Relaxed surfaces of RhCo2Pt (P2/m)

Miller indices refer to the conventional cell with roughly a = 4.6 Å, b = 2.7 Å, c = 8.6 Å, beta = 99.0°. A slab's termination, or an adsorbate's site, needn't be the most stable one. Unless it was free, the lattice is the bulk crystal's, which may come from another functional.

A (001) slab (4 Co, 2 Pt and 2 Rh atoms, net moment 11.2 μB), relaxed in r2SCAN:
8
Lattice="2.6746 0 0 0 4.5549 0 0 0 20.7022" pbc="T T F"
Pt 0 3.744 7.18
Co 1.337 1.507 7.285
Rh 0 0.822 9.324
Co 1.337 3.017 9.301
Co 1.337 1.538 11.401
Rh 0 3.732 11.378
Co 1.337 3.048 13.417
Pt 0 0.811 13.522

A (001) slab with O added as an adsorbate (16 Co, 1 O, 8 Pt and 8 Rh atoms, net moment 44.9 μB), relaxed in r2SCAN with the first 16 atoms held:
33
Lattice="5.3492 4.5549 0 -5.3492 4.5549 0 0 0 20.7022" pbc="T T F"
Pt -2.675 3.744 5.93
Pt 0 3.744 5.93
Pt 2.675 3.744 5.93
Pt 0 8.299 5.93
Co -1.337 1.507 6.035
Co 1.337 1.507 6.035
Co -1.337 6.062 6.035
Co 1.337 6.062 6.035
Rh 0 0.822 8.074
Co -1.337 3.017 8.051
Co 1.337 3.017 8.051
Rh -2.675 5.377 8.074
Rh 0 5.377 8.074
Rh 2.675 5.377 8.074
Co -1.337 7.572 8.051
Co 1.337 7.572 8.051
Co -1.324 1.531 10.147
Co 1.324 1.531 10.147
Rh -2.661 3.72 10.128
Rh 0 3.713 10.139
Rh 2.661 3.72 10.128
Co -1.333 6.097 10.134
Co 1.333 6.097 10.134
Rh 0 8.293 10.138
Pt -2.658 5.374 12.234
Pt 0 5.428 12.239
Pt 2.658 5.374 12.234
Co -1.352 7.612 12.161
Co 1.352 7.612 12.161
Pt 0 0.716 12.31
Co -1.411 3.08 12.293
Co 1.411 3.08 12.293
O 0 2.527 13.372

A (001) slab with O added as an adsorbate (16 Co, 1 O, 8 Pt and 8 Rh atoms, net moment 44.9 μB), relaxed in r2SCAN with the first 16 atoms held:
33
Lattice="5.3492 4.5549 0 -5.3492 4.5549 0 0 0 20.7022" pbc="T T F"
Pt -2.675 3.744 5.93
Pt 0 3.744 5.93
Pt 2.675 3.744 5.93
Pt 0 8.299 5.93
Co -1.337 1.507 6.035
Co 1.337 1.507 6.035
Co -1.337 6.062 6.035
Co 1.337 6.062 6.035
Rh 0 0.822 8.074
Co -1.337 3.017 8.051
Co 1.337 3.017 8.051
Rh -2.675 5.377 8.074
Rh 0 5.377 8.074
Rh 2.675 5.377 8.074
Co -1.337 7.572 8.051
Co 1.337 7.572 8.051
Rh -2.663 3.712 10.125
Rh 0 3.732 10.118
Rh 2.663 3.712 10.125
Rh 0 8.277 10.112
Co -1.325 1.541 10.158
Co 1.325 1.541 10.158
Co -1.324 6.084 10.152
Co 1.324 6.084 10.152
Co -1.333 7.578 12.146
Co 1.333 7.578 12.146
Pt -2.691 5.346 12.243
Pt 2.691 5.346 12.243
Pt 0 0.726 12.251
Co -1.412 3.008 12.262
Co 1.412 3.008 12.262
Pt 0 5.433 12.332
O 0 3.583 13.324
